Relaxed structures from a DFT study of interstitial H in amorphous In-Ga-Zn oxide (In:Ga:Zn = 2:2:1)

They can include metastable forms and reference structures, such as a clean host or a free molecule. Learned potentials proposed many of the starting structures, and made any amorphous part.

A periodic cell (Ga28HIn28O98Zn14, charge +1), relaxed in HSE06:
169
Lattice="12.855 0 0 0 12.855 0 0 0 12.855" pbc="T T T"
Ga 9.993 2.862 0.007
Ga 12.415 6.593 0.131
O 5.449 3.729 0.219
Zn 7.808 9.683 0.321
O 1.12 7.429 0.421
O 10.824 7.541 0.352
O 9.662 4.66 0.518
O 8.392 2.235 0.65
In 7.477 4.546 0.844
O 8.114 11.641 0.786
Ga 0.436 3.578 0.853
O 11.609 2.662 0.973
O 3.27 9.139 1.106
O 5.785 9.987 1.078
O 3.692 0.963 1.163
O 0.956 10.305 1.262
O 10.935 10.747 1.376
In 6.04 11.968 1.378
O 12.725 0.201 1.451
Ga 1.849 0.659 1.555
In 5.256 2.22 1.615
O 12.726 5.228 1.587
O 3.236 5.322 1.749
Ga 1.393 8.614 1.857
O 1.493 2.554 1.987
O 8.466 8.931 1.995
Zn 10.808 4.926 2.077
Ga 12.617 11.305 2.128
O 7.531 6.131 2.185
In 10.598 8.502 2.203
Ga 11.526 1.277 2.327
O 6.537 0.784 2.512
Ga 4.413 9.663 2.503
O 9.841 0.574 2.571
In 9.252 11.373 2.63
O 6.902 3.524 2.658
Zn 1.46 5.72 2.739
Ga 7.157 7.863 2.738
In 8.333 1.973 2.86
Zn 4.223 6.487 2.928
O 5.344 8.087 2.936
O 12.568 8.721 2.952
O 4.768 11.496 3.083
O 10.427 6.559 3.213
O 2.135 7.488 3.221
O 1.99 0.04 3.27
O 9.72 3.677 3.299
O 4.319 2.663 3.447
Ga 2.546 3.02 3.464
In 8.593 5.476 3.887
O 10.108 9.829 3.853
O 3.049 9.912 3.927
O 12.29 11.714 3.872
O 12.006 1.82 4.007
O 7.702 11.467 3.992
Ga 3.084 11.768 4.24
O 2.288 4.7 4.25
In 6.037 12.802 4.414
In 5.903 3.608 4.529
O 12.542 5.009 4.532
O 7.749 7.469 4.54
O 5.119 5.663 4.553
O 7.278 1.74 4.846
Ga 2.178 8.523 4.771
In 12.027 9.887 4.786
In 0.508 0.456 4.895
Ga 11.396 6.392 4.853
O 1.745 2.328 5.036
In 11.018 3.35 5.011
Zn 9.269 8.547 5.049
O 4.173 0.023 5.417
Ga 1.003 4.105 5.642
O 7.44 4.819 5.571
O 10.036 5.311 5.574
O 1.762 11.811 5.631
O 11.176 8.001 5.662
O 3.39 7.613 5.799
Ga 8.129 11.293 5.778
O 0.798 9.031 5.881
In 3.609 5.479 5.964
Zn 3.366 1.75 6.069
In 6.429 6.685 6.129
O 9.354 12.694 6.051
Ga 8.354 1.388 6.29
O 4.916 3 6.275
O 9.497 2.828 6.373
O 6.542 11.977 6.368
O 8.67 9.71 6.492
O 12.405 3.402 6.651
O 11.433 10.624 6.754
Ga 8.844 4.541 6.869
O 2.041 4.812 6.994
Zn 4.747 11.689 6.983
O 12.748 0.307 7.077
H 8.24 8.063 7.221
O 5.757 8.387 7.249
Ga 12.419 8.316 7.312
Ga 3.902 8.515 7.323
O 8.245 7.104 7.407
In 1.217 11.175 7.449
O 5.154 5.458 7.47
O 12.805 6.569 7.526
O 3.488 10.292 7.574
In 10.8 12.652 7.563
O 2.304 1.832 7.714
Ga 10.026 9.858 7.735
Ga 5.782 3.722 7.754
Zn 11.883 4.924 7.946
O 7.94 1.199 8.039
In 0.255 2.115 8.248
O 7.592 3.962 8.191
O 9.977 5.124 8.356
Zn 1.612 6.178 8.402
O 10.722 8.289 8.356
O 0.422 9.558 8.499
O 3.16 7.406 8.552
O 10.692 1.554 8.735
Ga 9.574 6.9 8.73
O 4.806 12.489 8.848
O 9.905 11.266 8.921
Ga 6.412 8.537 9.026
In 3.576 1.367 9.135
O 5.351 2.516 9.127
In 8.945 2.668 9.229
O 0.152 4.013 9.225
O 8.086 9.218 9.173
O 2.022 11.975 9.25
In 6.607 0.469 9.338
O 6.358 6.816 9.648
In 4.356 6.385 9.837
In 3.629 10.731 9.786
O 5.058 9.281 10.055
Ga 8.63 10.64 10.129
O 0.169 1.531 10.289
Ga 0.296 9.708 10.333
O 1.777 6.079 10.379
Zn 11.182 1.44 10.626
O 9.48 6.909 10.621
O 7.556 11.987 10.643
O 7.474 1.932 10.684
O 4.295 4.536 10.736
Ga 0.656 4.693 10.81
O 10.107 3.177 11.022
In 6.06 3.482 11.019
O 12.216 8.334 11.028
O 2.038 9.547 11.003
O 12.537 11.332 11.042
In 1.22 12.851 10.967
O 3.162 1.164 11.058
Zn 7.423 6.774 11.245
Zn 10.051 5.158 11.423
Zn 2.056 7.642 11.533
Ga 10.491 8.256 11.486
O 7.524 4.889 11.638
O 9.622 9.926 11.598
O 12.013 5.372 11.698
O 4.107 11.189 11.842
O 3.975 7.093 11.864
O 10.153 0.478 11.97
O 6.955 8.343 12.157
In 4.954 8.97 12.248
Ga 3.964 0.159 12.35
In 7.997 0.502 12.256
O 1.539 3.986 12.308
In 10.939 11.47 12.307
In 3.552 5.005 12.629
O 5.85 0.535 12.671
Zn 2.366 10.525 12.792
O 1.982 12.494 12.826

A periodic cell (Ga28HIn28O98Zn14, charge +1), relaxed in r2SCAN:
169
Lattice="12.855 0 0 0 12.855 0 0 0 12.855" pbc="T T T"
O 2.029 12.491 0.028
Ga 12.421 6.606 0.108
O 5.534 3.716 0.221
Zn 7.882 9.667 0.23
O 10.828 7.543 0.327
O 1.144 7.416 0.403
O 9.691 4.677 0.466
O 8.421 2.258 0.641
O 8.161 11.63 0.739
In 7.518 4.54 0.791
Ga 0.448 3.654 0.862
O 11.627 2.719 0.982
O 3.677 1.128 1.116
O 3.279 9.115 1.087
O 5.845 9.913 1.104
O 0.935 10.282 1.25
O 12.757 0.28 1.437
O 10.999 10.75 1.383
In 6.098 11.923 1.36
Ga 1.878 0.772 1.565
In 5.319 2.244 1.647
O 12.704 5.289 1.609
Ga 1.4 8.592 1.838
O 3.364 4.983 1.932
O 8.496 8.95 1.925
O 1.494 2.652 2.011
Zn 10.8 4.917 2.041
O 7.547 6.157 2.098
Ga 12.686 11.392 2.118
In 10.622 8.491 2.191
Ga 11.549 1.339 2.337
O 9.881 0.584 2.528
O 6.579 0.781 2.482
Ga 4.427 9.638 2.487
Ga 7.148 7.887 2.616
In 9.29 11.381 2.594
O 6.964 3.573 2.681
In 8.375 1.982 2.855
O 5.318 8.023 2.927
Zn 4.106 6.462 3.008
O 12.616 8.581 2.987
O 4.778 11.494 3.036
Zn 1.004 5.887 3.146
Ga 2.726 3.431 3.218
O 10.434 6.545 3.199
O 2.171 7.45 3.21
O 1.972 12.853 3.211
O 9.768 3.666 3.292
O 4.372 2.69 3.5
In 8.602 5.456 3.812
O 10.122 9.834 3.824
O 3.018 9.929 3.846
O 7.709 11.501 3.932
O 12.304 11.749 3.867
O 11.993 1.856 4.042
Ga 3.106 11.783 4.188
O 2.327 4.88 4.332
In 6.053 0.002 4.392
O 7.822 7.521 4.398
O 12.628 5.135 4.546
In 5.948 3.637 4.57
O 5.125 5.746 4.741
Ga 2.116 8.598 4.727
O 7.351 1.753 4.822
In 12.007 9.923 4.784
In 0.578 0.529 4.869
O 1.809 2.434 4.906
Ga 11.358 6.416 4.881
In 10.948 3.332 5.098
Zn 9.277 8.582 5.066
O 4.184 0.032 5.373
O 7.435 4.858 5.499
Ga 1.06 4.053 5.649
O 10.072 5.281 5.581
O 1.806 11.838 5.596
O 3.375 7.749 5.746
O 11.136 8.032 5.659
Ga 8.148 11.35 5.719
Zn 3.37 1.799 5.936
O 0.782 9.108 5.882
In 3.522 5.678 6.009
In 6.629 6.879 5.992
O 9.401 12.725 6.021
Ga 8.386 1.418 6.305
O 5.046 2.831 6.28
O 6.562 12.034 6.337
O 8.536 9.73 6.417
O 9.431 2.924 6.508
O 12.422 3.417 6.636
O 11.317 10.466 6.808
Ga 8.74 4.759 6.94
Zn 4.775 11.699 6.937
O 2.015 4.851 7.043
O 12.78 0.232 7.07
O 5.742 8.317 7.232
O 8.276 6.641 7.331
Ga 12.276 8.423 7.337
Ga 3.891 8.559 7.314
In 1.267 11.172 7.42
O 12.724 6.649 7.521
O 2.314 1.885 7.635
O 3.485 10.321 7.555
In 10.824 12.537 7.569
Ga 5.797 3.422 7.832
Ga 9.762 9.761 7.777
O 7.956 1.2 8.046
O 4.571 4.908 7.972
Zn 11.889 4.945 7.961
H 3.716 4.434 8.056
In 0.234 2.089 8.246
O 7.492 3.965 8.233
Zn 1.517 6.305 8.392
O 3.197 7.33 8.444
O 10.616 8.258 8.392
O 10.008 4.992 8.499
O 0.44 9.574 8.507
O 10.777 1.505 8.695
Ga 9.486 6.827 8.704
O 4.854 12.36 8.831
O 9.808 11.235 8.92
Ga 6.406 8.457 9.008
In 3.483 1.14 9.061
In 9.039 2.728 9.13
O 8.073 9.189 9.12
O 5.315 2.276 9.207
O 0.195 4.021 9.207
O 2.074 12.036 9.239
In 6.626 0.446 9.355
O 6.296 6.733 9.604
In 3.663 10.723 9.805
In 4.271 6.306 9.893
O 5.029 9.195 10.03
Ga 8.572 10.604 10.158
O 0.199 1.547 10.313
O 1.821 6.114 10.339
Ga 0.314 9.695 10.34
Zn 11.201 1.41 10.608
O 9.447 6.887 10.613
O 7.561 1.929 10.665
O 7.492 11.931 10.696
O 4.273 4.443 10.808
Ga 0.707 4.701 10.792
O 3.167 1.121 11.037
O 10.174 3.156 10.993
In 6.081 3.425 10.997
O 12.227 8.31 11.013
O 2.066 9.542 11.007
O 12.558 11.325 11.039
In 1.231 12.853 11.022
Zn 7.396 6.725 11.205
Zn 10.083 5.133 11.332
Ga 10.486 8.221 11.442
O 7.558 4.857 11.566
Zn 2.092 7.636 11.562
O 9.608 9.893 11.599
O 12.049 5.365 11.678
O 3.985 7.02 11.949
O 4.145 11.171 11.877
O 10.179 0.47 11.957
O 6.981 8.352 12.054
In 8.021 0.52 12.243
O 1.572 4.038 12.322
In 4.966 8.94 12.252
In 10.941 11.449 12.303
Ga 3.983 0.18 12.369
O 5.862 0.53 12.682
In 3.609 4.905 12.732
Ga 10.028 2.87 12.829
Zn 2.388 10.533 12.818

A periodic cell (Ga28HIn28O98Zn14, charge +1), relaxed in HSE06:
169
Lattice="12.855 0 0 0 12.855 0 0 0 12.855" pbc="T T T"
O 2.011 12.507 0.021
Ga 12.418 6.598 0.119
O 5.527 3.692 0.239
O 10.837 7.553 0.318
Zn 7.855 9.659 0.251
O 1.127 7.431 0.398
O 9.681 4.665 0.468
O 8.43 2.236 0.645
In 7.512 4.523 0.808
O 8.153 11.628 0.752
Ga 0.453 3.652 0.866
O 11.627 2.721 0.986
O 3.69 1.098 1.125
O 3.276 9.122 1.086
O 5.825 9.934 1.076
O 0.956 10.302 1.284
O 10.998 10.777 1.363
In 6.095 11.929 1.359
O 12.768 0.297 1.472
Ga 1.884 0.765 1.574
O 12.702 5.283 1.609
In 5.307 2.234 1.663
Ga 1.39 8.6 1.834
O 3.363 4.998 1.919
O 8.49 8.907 1.921
O 1.513 2.655 2.002
Zn 10.795 4.9 2.046
O 7.547 6.118 2.127
Ga 12.672 11.4 2.112
In 10.61 8.476 2.184
Ga 11.549 1.351 2.351
O 9.886 0.594 2.548
O 6.569 0.779 2.483
Ga 4.432 9.641 2.477
Ga 7.153 7.851 2.628
In 9.303 11.398 2.583
O 6.965 3.55 2.686
In 8.367 1.971 2.857
O 5.326 8.023 2.901
Zn 4.106 6.468 3
O 12.593 8.578 2.96
O 4.795 11.487 3.035
O 1.991 0.011 3.228
Ga 2.723 3.435 3.224
Zn 1.001 5.901 3.151
O 10.426 6.533 3.199
O 2.16 7.472 3.213
O 9.769 3.654 3.306
O 4.376 2.72 3.497
In 8.613 5.44 3.829
O 10.125 9.835 3.793
O 3.051 9.933 3.871
O 7.742 11.516 3.927
O 12.323 11.735 3.871
O 11.996 1.854 4.059
Ga 3.115 11.785 4.197
O 2.329 4.887 4.323
O 7.822 7.506 4.408
In 6.062 12.836 4.385
In 5.958 3.632 4.576
O 12.637 5.151 4.556
Ga 2.129 8.609 4.732
O 7.348 1.737 4.818
O 5.133 5.749 4.758
In 12 9.913 4.767
In 0.585 0.524 4.861
O 1.815 2.444 4.908
Ga 11.349 6.41 4.877
Zn 9.275 8.594 5.047
In 10.946 3.32 5.113
O 4.198 0.032 5.365
O 7.44 4.851 5.499
Ga 1.062 4.059 5.646
O 10.078 5.267 5.579
O 11.136 8.028 5.643
O 1.814 11.857 5.614
Ga 8.156 11.352 5.715
O 3.35 7.739 5.774
Zn 3.38 1.801 5.939
O 0.769 9.105 5.854
In 3.524 5.676 5.995
In 6.641 6.868 6.001
O 9.388 12.73 6.051
Ga 8.372 1.419 6.308
O 5.059 2.845 6.285
O 6.557 12.007 6.308
O 8.549 9.736 6.406
O 9.423 2.919 6.497
O 12.431 3.416 6.635
O 11.312 10.477 6.778
Ga 8.747 4.752 6.949
Zn 4.78 11.703 6.942
O 2.031 4.852 7.031
O 12.773 0.245 7.075
O 5.742 8.295 7.235
O 8.271 6.625 7.336
Ga 12.289 8.425 7.318
Ga 3.898 8.553 7.326
In 1.274 11.199 7.428
O 12.74 6.66 7.531
O 2.326 1.869 7.647
O 3.498 10.315 7.565
In 10.828 12.538 7.563
Ga 5.802 3.425 7.845
Ga 9.782 9.767 7.753
O 7.884 1.228 8.034
H 3.721 4.443 8.041
O 4.576 4.911 7.97
Zn 11.905 4.948 7.966
In 0.254 2.092 8.238
O 7.502 3.963 8.241
Zn 1.538 6.309 8.389
O 10.617 8.258 8.361
O 10.022 5.007 8.487
O 3.211 7.343 8.476
O 0.426 9.607 8.484
O 10.721 1.49 8.693
Ga 9.497 6.829 8.692
O 4.852 12.38 8.834
O 9.822 11.226 8.904
Ga 6.401 8.464 9.011
In 3.494 1.153 9.076
In 9.007 2.704 9.138
O 8.063 9.198 9.113
O 5.311 2.295 9.227
O 0.201 4.008 9.214
O 2.08 12.031 9.243
In 6.614 0.452 9.376
O 6.285 6.748 9.615
In 3.662 10.727 9.804
In 4.278 6.303 9.903
O 5.04 9.223 10.036
Ga 8.583 10.605 10.138
O 0.18 1.506 10.273
O 1.819 6.109 10.34
Ga 0.311 9.707 10.321
Zn 11.183 1.405 10.591
O 9.453 6.885 10.603
O 7.544 1.927 10.677
O 7.522 11.945 10.677
O 4.288 4.459 10.834
Ga 0.708 4.706 10.792
O 3.159 1.121 11.037
O 10.154 3.148 10.996
In 6.075 3.422 11.026
O 12.214 8.331 10.983
O 2.054 9.546 10.995
O 12.563 11.327 11.046
In 1.233 12.852 11.013
Zn 7.399 6.725 11.202
Zn 10.095 5.13 11.334
Ga 10.487 8.221 11.433
O 7.524 4.857 11.602
Zn 2.083 7.641 11.555
O 9.609 9.892 11.582
O 12.053 5.373 11.678
O 10.172 0.449 11.948
O 3.976 7.028 11.944
O 4.118 11.18 11.863
O 6.965 8.341 12.071
In 8.023 0.509 12.245
In 4.963 8.937 12.244
O 1.567 4.045 12.325
In 10.934 11.436 12.278
Ga 3.977 0.176 12.365
O 5.863 0.502 12.671
In 3.606 4.912 12.735
Ga 10.023 2.867 12.832
Zn 2.379 10.538 12.813

A periodic cell (Ga28HIn28O98Zn14, charge -1), relaxed in r2SCAN:
169
Lattice="12.855 0 0 0 12.855 0 0 0 12.855" pbc="T T T"
O 5.373 3.778 0.161
Ga 12.392 6.542 0.186
Zn 7.827 9.686 0.254
O 10.849 7.557 0.378
O 1.103 7.41 0.453
O 8.423 2.269 0.579
O 9.605 4.771 0.697
O 8.102 11.64 0.731
Ga 0.418 3.616 0.878
In 7.466 4.649 0.857
O 3.619 1.091 1.047
O 11.572 2.742 0.962
O 3.283 9.127 1.07
O 5.8 9.976 1.064
O 1.027 10.368 1.331
In 6.012 11.982 1.26
O 12.697 0.258 1.443
O 10.953 10.723 1.364
Ga 1.806 0.705 1.493
In 5.241 2.252 1.571
O 12.733 5.248 1.669
O 3.289 5.374 1.791
Ga 1.386 8.625 1.857
O 1.443 2.576 2.036
O 8.478 8.984 1.971
Ga 12.605 11.358 2.106
Zn 10.821 4.881 2.187
In 10.595 8.484 2.239
Ga 11.489 1.352 2.312
O 7.459 6.186 2.251
O 6.529 0.787 2.433
O 9.836 0.572 2.536
Ga 4.406 9.706 2.475
O 6.854 3.529 2.58
In 9.251 11.347 2.587
Zn 1.524 5.712 2.735
In 8.329 1.991 2.783
Ga 7.165 7.942 2.759
Zn 4.276 6.543 2.939
O 5.35 8.164 2.989
O 12.588 8.712 2.96
O 4.712 11.56 2.982
O 1.981 0.117 3.235
O 2.162 7.5 3.209
O 10.43 6.556 3.277
O 4.31 2.625 3.438
O 9.678 3.662 3.401
Ga 2.525 2.938 3.533
O 12.247 11.742 3.849
In 8.581 5.5 3.932
O 10.106 9.8 3.891
O 3.057 9.94 3.912
O 7.707 11.489 3.933
O 11.957 1.89 4.016
Ga 3.041 11.807 4.211
O 2.276 4.667 4.25
In 6.006 12.818 4.338
In 5.907 3.611 4.494
O 5.144 5.688 4.523
O 7.76 7.525 4.543
O 12.509 4.958 4.568
O 7.256 1.778 4.779
Ga 2.219 8.526 4.755
In 12.052 9.899 4.774
In 0.461 0.49 4.888
Ga 11.407 6.373 4.914
O 1.738 2.317 5.141
In 10.931 3.33 5.168
Zn 9.254 8.544 5.176
O 4.141 0.031 5.378
O 7.404 4.796 5.559
O 1.7 11.802 5.582
Ga 0.982 4.119 5.66
O 10.061 5.317 5.664
O 11.216 8.016 5.692
Ga 8.137 11.37 5.731
O 3.413 7.576 5.769
In 3.648 5.42 5.926
O 0.841 9.031 5.877
O 9.317 12.809 6.037
Zn 3.4 1.677 6.245
In 6.465 6.745 6.155
O 6.495 11.961 6.244
Ga 8.275 1.487 6.286
O 4.87 3.073 6.261
O 8.72 9.837 6.497
O 9.392 2.941 6.566
O 12.409 3.475 6.804
O 11.532 10.719 6.751
O 12.664 0.505 6.952
O 2.086 4.77 6.991
Ga 8.751 4.854 7.022
Zn 4.726 11.698 6.954
O 8.252 6.747 7.283
Ga 12.378 8.184 7.337
O 5.748 8.421 7.277
Ga 3.891 8.477 7.305
In 1.295 10.879 7.331
O 12.835 6.445 7.418
O 5.119 5.492 7.514
O 3.437 10.239 7.46
In 10.802 12.7 7.528
Ga 5.807 3.753 7.725
Ga 10.114 9.91 7.682
O 2.486 1.623 7.895
O 7.62 1.272 7.953
Zn 11.814 4.945 8.028
In 0.456 2.098 8.193
O 7.537 4.064 8.299
O 10.692 8.304 8.324
Zn 1.632 6.111 8.395
O 3.131 7.39 8.544
O 0.434 9.34 8.483
O 9.952 5.259 8.569
Ga 9.296 7.146 8.728
O 10.512 1.479 8.77
O 4.864 12.188 8.807
O 9.905 11.258 8.911
Ga 6.397 8.519 9.038
O 5.306 2.613 9.138
In 8.832 2.615 9.121
O 8.139 9.046 9.213
O 1.786 11.574 9.265
In 6.379 0.489 9.371
O 1.432 3.658 9.405
In 3.235 2.676 9.531
H 12.111 4.449 9.58
O 6.391 6.79 9.673
In 4.374 6.377 9.8
In 3.661 10.77 9.778
O 5.021 9.21 10.078
Ga 8.615 10.608 10.083
O 0.053 1.494 10.185
Ga 0.379 9.732 10.294
O 1.648 6.171 10.367
Zn 11.091 1.401 10.614
O 7.431 1.903 10.644
Zn 10.483 5.094 10.587
O 9.505 6.924 10.627
O 7.523 11.948 10.592
O 4.157 4.447 10.654
In 1.249 0.006 10.789
O 3.195 1.07 10.815
Ga 0.723 4.643 10.786
O 10.076 3.188 10.972
In 6.098 3.521 10.992
O 12.237 8.379 11.036
O 12.559 11.317 11.034
O 2.078 9.505 11.074
Zn 7.523 6.772 11.258
Ga 10.517 8.238 11.499
Zn 2.009 7.631 11.557
O 9.575 9.884 11.595
O 7.471 4.905 11.656
O 12.066 5.241 11.796
O 3.965 7.008 11.847
O 10.133 0.381 11.912
O 4.109 11.23 11.872
In 8.028 0.509 12.197
O 6.938 8.292 12.191
Ga 3.921 0.235 12.261
In 4.922 8.926 12.262
In 10.945 11.407 12.259
O 1.594 4.005 12.376
O 5.824 0.602 12.6
In 3.551 5.011 12.664
O 1.932 12.558 12.734
Ga 9.953 3.13 12.815
Zn 2.358 10.581 12.777

A periodic cell (Ga28HIn28O98Zn14, charge -1), relaxed in HSE06:
169
Lattice="12.855 0 0 0 12.855 0 0 0 12.855" pbc="T T T"
O 5.342 3.742 0.176
Ga 12.38 6.538 0.199
Zn 7.802 9.675 0.279
O 10.848 7.563 0.376
O 1.074 7.429 0.465
O 8.437 2.247 0.581
O 9.598 4.751 0.701
O 8.097 11.64 0.742
Ga 0.423 3.619 0.887
In 7.472 4.634 0.877
O 11.58 2.742 0.961
O 5.79 9.993 1.045
O 3.628 1.055 1.06
O 3.284 9.144 1.068
O 10.95 10.751 1.349
In 6.015 11.987 1.271
O 1.039 10.391 1.352
O 12.706 0.266 1.469
Ga 1.809 0.697 1.502
In 5.229 2.235 1.587
O 12.731 5.247 1.672
O 3.292 5.403 1.792
Ga 1.365 8.646 1.861
O 1.462 2.579 2.029
O 8.472 8.948 1.972
Ga 12.596 11.362 2.109
Zn 10.814 4.874 2.19
In 10.582 8.485 2.235
Ga 11.495 1.361 2.319
O 7.457 6.158 2.273
O 6.524 0.788 2.438
Ga 4.408 9.711 2.471
O 9.842 0.587 2.551
O 6.853 3.511 2.576
In 9.263 11.372 2.575
Zn 1.536 5.733 2.736
In 8.327 1.988 2.785
Ga 7.169 7.914 2.772
Zn 4.31 6.53 2.943
O 12.556 8.753 2.943
O 5.358 8.166 2.966
O 4.733 11.553 2.986
O 1.987 0.119 3.248
O 2.121 7.534 3.213
O 10.427 6.558 3.276
O 4.307 2.652 3.434
O 9.68 3.66 3.408
Ga 2.523 2.948 3.536
In 8.592 5.491 3.943
O 10.099 9.814 3.868
O 3.075 9.953 3.928
O 7.735 11.51 3.924
O 12.265 11.741 3.857
O 11.965 1.897 4.019
Ga 3.046 11.815 4.224
O 2.273 4.673 4.251
In 6.019 12.808 4.336
In 5.914 3.607 4.495
O 5.146 5.674 4.529
O 12.507 4.961 4.584
O 7.761 7.508 4.551
O 7.267 1.768 4.77
Ga 2.222 8.545 4.755
In 12.033 9.908 4.771
In 0.462 0.492 4.891
Ga 11.402 6.373 4.908
O 1.744 2.325 5.14
In 10.945 3.33 5.17
Zn 9.249 8.557 5.154
O 4.16 0.029 5.373
O 7.417 4.784 5.548
O 1.715 11.833 5.615
Ga 0.991 4.127 5.66
O 10.067 5.314 5.659
O 11.222 8.019 5.673
Ga 8.145 11.372 5.72
O 3.399 7.577 5.767
In 3.653 5.431 5.928
O 0.837 9.06 5.865
O 9.3 12.808 6.072
Zn 3.419 1.683 6.235
In 6.485 6.719 6.172
O 6.499 11.939 6.219
Ga 8.274 1.493 6.288
O 4.905 3.053 6.258
O 9.402 2.939 6.545
O 8.708 9.834 6.481
O 11.497 10.713 6.735
O 12.426 3.481 6.806
O 12.617 0.556 6.92
O 2.092 4.786 6.987
Ga 8.766 4.836 7.017
Zn 4.746 11.696 6.956
O 8.255 6.721 7.297
Ga 12.367 8.21 7.322
O 5.767 8.401 7.278
Ga 3.922 8.459 7.295
In 1.358 10.843 7.329
O 12.842 6.48 7.418
O 5.148 5.481 7.465
O 3.466 10.219 7.455
In 10.804 12.691 7.529
Ga 5.821 3.749 7.724
Ga 10.089 9.907 7.671
O 7.537 1.326 7.927
O 2.508 1.652 7.89
Zn 11.837 4.96 8.007
In 0.489 2.095 8.168
O 7.553 4.066 8.297
O 10.681 8.305 8.3
Zn 1.637 6.152 8.38
O 3.17 7.372 8.531
O 0.422 9.362 8.472
O 9.976 5.258 8.553
Ga 9.323 7.119 8.716
O 10.403 1.426 8.781
O 4.883 12.182 8.813
O 9.901 11.245 8.904
Ga 6.389 8.506 9.047
In 8.784 2.602 9.136
O 5.297 2.654 9.159
O 8.118 9.056 9.218
O 1.823 11.575 9.252
In 6.388 0.482 9.375
O 1.423 3.619 9.448
In 3.237 2.677 9.542
H 12.131 4.478 9.579
O 6.351 6.784 9.687
In 3.678 10.774 9.784
In 4.343 6.398 9.862
O 0.02 1.403 10.095
O 5.011 9.206 10.088
Ga 8.616 10.605 10.081
Ga 0.368 9.72 10.29
O 1.676 6.181 10.36
Zn 11.069 1.391 10.587
Zn 10.526 5.075 10.559
O 9.502 6.915 10.615
O 7.542 11.963 10.581
O 7.401 1.901 10.655
O 4.148 4.463 10.682
O 3.188 1.079 10.821
Ga 0.754 4.663 10.797
In 1.256 12.848 10.772
O 10.069 3.182 10.973
In 6.072 3.518 11.02
O 12.217 8.375 11.014
O 12.569 11.305 11.039
O 2.06 9.501 11.071
Zn 7.516 6.767 11.249
Ga 10.507 8.229 11.493
Zn 1.997 7.635 11.585
O 9.582 9.883 11.585
O 7.414 4.908 11.699
O 12.089 5.252 11.792
O 10.128 0.363 11.907
O 3.951 7.013 11.885
O 4.086 11.236 11.857
In 8.027 0.499 12.199
O 6.922 8.289 12.191
In 10.945 11.398 12.238
Ga 3.915 0.231 12.26
In 4.918 8.925 12.271
O 1.601 4.027 12.396
O 5.823 0.573 12.602
In 3.558 5 12.687
O 1.917 12.577 12.723
Ga 9.954 3.119 12.815
Zn 2.344 10.588 12.768
